Relaxed structures from a DFT study of PH2 adsorbed on Si-terminated NiSi2(111)

They can include metastable forms and reference structures, such as a clean host or a free molecule. Learned potentials proposed many of the starting structures, and made any amorphous part.

A slab (H2Ni36PSi72), relaxed in rev-vdW-DF2 with the first 54 atoms held:
111
Lattice="11.5344 0 0 -5.7672 9.9891 0 0 0 27.5" pbc="T T F"
Si 0 2.22 6
Si 3.845 2.22 6
Si 7.69 2.22 6
Si -1.922 5.55 6
Si 1.922 5.55 6
Si 5.767 5.55 6
Si -3.845 8.879 6
Si 0 8.879 6
Si 3.845 8.879 6
Ni 1.922 1.11 6.785
Ni 5.767 1.11 6.785
Ni 9.612 1.11 6.785
Ni 0 4.44 6.785
Ni 3.845 4.44 6.785
Ni 7.69 4.44 6.785
Ni -1.922 7.769 6.785
Ni 1.922 7.769 6.785
Ni 5.767 7.769 6.785
Si 0 0 7.57
Si 3.845 0 7.57
Si 7.69 0 7.57
Si -1.922 3.33 7.57
Si 1.922 3.33 7.57
Si 5.767 3.33 7.57
Si -3.845 6.659 7.57
Si 0 6.659 7.57
Si 3.845 6.659 7.57
Si 1.922 1.11 9.139
Si 5.767 1.11 9.139
Si 9.612 1.11 9.139
Si 0 4.44 9.139
Si 3.845 4.44 9.139
Si 7.69 4.44 9.139
Si -1.922 7.769 9.139
Si 1.922 7.769 9.139
Si 5.767 7.769 9.139
Ni 0 0 9.924
Ni 3.845 0 9.924
Ni 7.69 0 9.924
Ni -1.922 3.33 9.924
Ni 1.922 3.33 9.924
Ni 5.767 3.33 9.924
Ni -3.845 6.659 9.924
Ni 0 6.659 9.924
Ni 3.845 6.659 9.924
Si 0 2.22 10.709
Si 3.845 2.22 10.709
Si 7.69 2.22 10.709
Si -1.922 5.55 10.709
Si 1.922 5.55 10.709
Si 5.767 5.55 10.709
Si -3.845 8.879 10.709
Si 0 8.879 10.709
Si 3.845 8.879 10.709
Si -1.889 3.312 12.274
Si 1.956 3.311 12.273
Si 5.801 3.311 12.277
Si -3.811 6.639 12.274
Si 0.035 6.64 12.277
Si 3.877 6.639 12.273
Si -5.736 9.968 12.263
Si -1.888 9.971 12.274
Si 1.954 9.969 12.273
Ni 0.035 2.19 13.054
Ni 3.877 2.197 13.063
Ni 7.73 2.197 13.062
Ni -1.885 5.529 13.069
Ni 1.959 5.528 13.066
Ni 5.803 5.533 13.062
Ni -3.816 8.862 13.053
Ni 0.036 8.859 13.067
Ni 3.884 8.861 13.058
Si 0.039 4.409 13.831
Si 1.963 7.748 13.841
Si -1.89 7.751 13.83
Si 1.959 1.087 13.853
Si 5.806 1.091 13.854
Si 9.651 1.086 13.855
Si 3.887 4.417 13.853
Si 7.725 4.416 13.854
Si 5.804 7.749 13.854
Si 0.055 2.182 15.431
Si 3.895 2.184 15.448
Si 7.751 2.186 15.447
Si 5.826 5.523 15.446
Si -3.796 8.85 15.431
Si 3.895 8.844 15.437
Si -1.865 5.518 15.465
Si 1.987 5.51 15.46
Si 0.054 8.857 15.462
Ni 0.06 4.387 16.113
Ni 1.98 7.737 16.13
Ni -1.883 7.751 16.112
Ni 1.975 1.076 16.163
Ni 5.825 1.088 16.162
Ni 9.669 1.074 16.164
Ni 3.912 4.403 16.16
Ni 7.744 4.406 16.163
Ni 5.82 7.74 16.164
Si -1.854 3.302 16.894
Si 1.969 3.301 16.894
Si 5.826 3.3 16.874
Si -3.781 6.637 16.895
Si 0.042 6.618 16.892
Si 3.889 6.633 16.894
Si -1.869 9.948 16.895
Si 1.976 9.945 16.895
Si -5.713 9.957 16.866
P -0.259 6.462 19.142
H 1.085 6.028 19.403
H 0.04 7.843 19.392

A slab (H2Ni36PSi72), relaxed in rev-vdW-DF2 with the first 54 atoms held:
111
Lattice="11.5344 0 0 -5.7672 9.9891 0 0 0 27.5" pbc="T T F"
Si 0 2.22 6
Si 3.845 2.22 6
Si 7.69 2.22 6
Si -1.922 5.55 6
Si 1.922 5.55 6
Si 5.767 5.55 6
Si -3.845 8.879 6
Si 0 8.879 6
Si 3.845 8.879 6
Ni 1.922 1.11 6.785
Ni 5.767 1.11 6.785
Ni 9.612 1.11 6.785
Ni 0 4.44 6.785
Ni 3.845 4.44 6.785
Ni 7.69 4.44 6.785
Ni -1.922 7.769 6.785
Ni 1.922 7.769 6.785
Ni 5.767 7.769 6.785
Si 0 0 7.57
Si 3.845 0 7.57
Si 7.69 0 7.57
Si -1.922 3.33 7.57
Si 1.922 3.33 7.57
Si 5.767 3.33 7.57
Si -3.845 6.659 7.57
Si 0 6.659 7.57
Si 3.845 6.659 7.57
Si 1.922 1.11 9.139
Si 5.767 1.11 9.139
Si 9.612 1.11 9.139
Si 0 4.44 9.139
Si 3.845 4.44 9.139
Si 7.69 4.44 9.139
Si -1.922 7.769 9.139
Si 1.922 7.769 9.139
Si 5.767 7.769 9.139
Ni 0 0 9.924
Ni 3.845 0 9.924
Ni 7.69 0 9.924
Ni -1.922 3.33 9.924
Ni 1.922 3.33 9.924
Ni 5.767 3.33 9.924
Ni -3.845 6.659 9.924
Ni 0 6.659 9.924
Ni 3.845 6.659 9.924
Si 0 2.22 10.709
Si 3.845 2.22 10.709
Si 7.69 2.22 10.709
Si -1.922 5.55 10.709
Si 1.922 5.55 10.709
Si 5.767 5.55 10.709
Si -3.845 8.879 10.709
Si 0 8.879 10.709
Si 3.845 8.879 10.709
Si -1.887 3.315 12.275
Si 1.951 3.313 12.274
Si 5.803 3.313 12.264
Si -3.808 6.638 12.278
Si 0.03 6.637 12.275
Si 3.867 6.637 12.278
Si -5.736 9.982 12.278
Si -1.89 9.967 12.264
Si 1.959 9.968 12.265
Ni 3.888 2.195 13.035
Ni 7.724 2.199 13.05
Ni 0.035 8.861 13.05
Ni 0.034 2.22 13.092
Ni -1.877 5.524 13.095
Ni 1.939 5.521 13.092
Ni 5.798 5.532 13.056
Ni -3.814 8.862 13.056
Ni 3.88 8.859 13.058
Si 1.962 1.093 13.841
Si 5.813 1.084 13.834
Si 9.648 1.089 13.848
Si 3.879 4.414 13.841
Si 7.719 4.418 13.844
Si 1.958 7.749 13.848
Si 5.802 7.749 13.85
Si -1.889 7.755 13.844
Si 0.032 4.422 13.937
Si 3.972 2.147 15.387
Si 7.746 2.191 15.413
Si 5.803 5.529 15.437
Si 0.053 8.846 15.413
Si 3.905 8.845 15.44
Si -3.809 8.859 15.437
Si 0.064 2.204 15.476
Si -1.877 5.524 15.486
Si 1.969 5.503 15.476
Ni 2.004 1.087 16.137
Ni 9.678 1.079 16.145
Ni 3.906 4.381 16.136
Ni 7.712 4.418 16.139
Ni 1.982 7.728 16.145
Ni -1.892 7.762 16.139
Ni 5.861 1.056 16.154
Ni 5.811 7.744 16.155
Ni 0.024 4.427 16.307
Si 2.104 3.225 16.915
Si 5.809 3.283 16.888
Si 9.548 3.265 16.929
Si -3.81 6.64 16.894
Si 3.905 6.613 16.92
Si 0.024 6.748 16.929
Si 1.997 9.946 16.857
Si -5.696 9.961 16.92
Si -1.86 9.977 16.888
P 0.665 4.061 18.433
H 0.133 3.082 19.316
H 1.255 5.013 19.309

A slab (H2Ni36PSi72), relaxed in rev-vdW-DF2 with the first 54 atoms held:
111
Lattice="11.5344 0 0 -5.7672 9.9891 0 0 0 27.5" pbc="T T F"
Si 0 2.22 6
Si 3.845 2.22 6
Si 7.69 2.22 6
Si -1.922 5.55 6
Si 1.922 5.55 6
Si 5.767 5.55 6
Si -3.845 8.879 6
Si 0 8.879 6
Si 3.845 8.879 6
Ni 1.922 1.11 6.785
Ni 5.767 1.11 6.785
Ni 9.612 1.11 6.785
Ni 0 4.44 6.785
Ni 3.845 4.44 6.785
Ni 7.69 4.44 6.785
Ni -1.922 7.769 6.785
Ni 1.922 7.769 6.785
Ni 5.767 7.769 6.785
Si 0 0 7.57
Si 3.845 0 7.57
Si 7.69 0 7.57
Si -1.922 3.33 7.57
Si 1.922 3.33 7.57
Si 5.767 3.33 7.57
Si -3.845 6.659 7.57
Si 0 6.659 7.57
Si 3.845 6.659 7.57
Si 1.922 1.11 9.139
Si 5.767 1.11 9.139
Si 9.612 1.11 9.139
Si 0 4.44 9.139
Si 3.845 4.44 9.139
Si 7.69 4.44 9.139
Si -1.922 7.769 9.139
Si 1.922 7.769 9.139
Si 5.767 7.769 9.139
Ni 0 0 9.924
Ni 3.845 0 9.924
Ni 7.69 0 9.924
Ni -1.922 3.33 9.924
Ni 1.922 3.33 9.924
Ni 5.767 3.33 9.924
Ni -3.845 6.659 9.924
Ni 0 6.659 9.924
Ni 3.845 6.659 9.924
Si 0 2.22 10.709
Si 3.845 2.22 10.709
Si 7.69 2.22 10.709
Si -1.922 5.55 10.709
Si 1.922 5.55 10.709
Si 5.767 5.55 10.709
Si -3.845 8.879 10.709
Si 0 8.879 10.709
Si 3.845 8.879 10.709
Si -1.891 3.309 12.263
Si 1.957 3.311 12.274
Si 5.799 3.31 12.273
Si -3.811 6.641 12.274
Si 0.034 6.64 12.273
Si 3.879 6.64 12.277
Si -5.733 9.968 12.274
Si -1.888 9.97 12.277
Si 1.955 9.968 12.273
Ni 0.029 2.203 13.053
Ni 3.881 2.199 13.067
Ni 7.729 2.201 13.058
Ni -1.887 5.519 13.054
Ni 1.955 5.527 13.063
Ni 5.808 5.527 13.062
Ni -3.807 8.859 13.069
Ni 0.037 8.858 13.066
Ni 3.881 8.863 13.062
Si 1.955 1.092 13.83
Si 5.808 1.088 13.841
Si -1.883 7.739 13.83
Si 9.649 1.089 13.854
Si 0.037 4.416 13.853
Si 3.884 4.421 13.854
Si 7.729 4.416 13.855
Si 1.964 7.746 13.854
Si 5.803 7.745 13.854
Si 0.049 2.19 15.431
Si 7.74 2.184 15.437
Si -1.867 5.511 15.431
Si 1.973 5.513 15.448
Si 5.829 5.516 15.447
Si 3.903 8.853 15.446
Si 3.899 2.197 15.462
Si -3.787 8.847 15.465
Si 0.065 8.839 15.46
Ni 1.962 1.091 16.113
Ni 5.825 1.077 16.13
Ni -1.862 7.716 16.113
Ni 9.665 1.08 16.164
Ni 0.052 4.405 16.163
Ni 3.903 4.418 16.162
Ni 7.747 4.403 16.164
Ni 1.989 7.732 16.16
Ni 5.822 7.736 16.163
Si -1.867 3.297 16.866
Si 1.976 3.288 16.895
Si 5.822 3.285 16.895
Si -3.776 6.632 16.894
Si 0.046 6.631 16.894
Si 3.904 6.629 16.874
Si -1.88 9.948 16.891
Si -5.703 9.967 16.895
Si 1.967 9.962 16.894
P -2.171 9.789 19.143
H 3.889 1.183 19.392
H -0.825 9.36 19.397
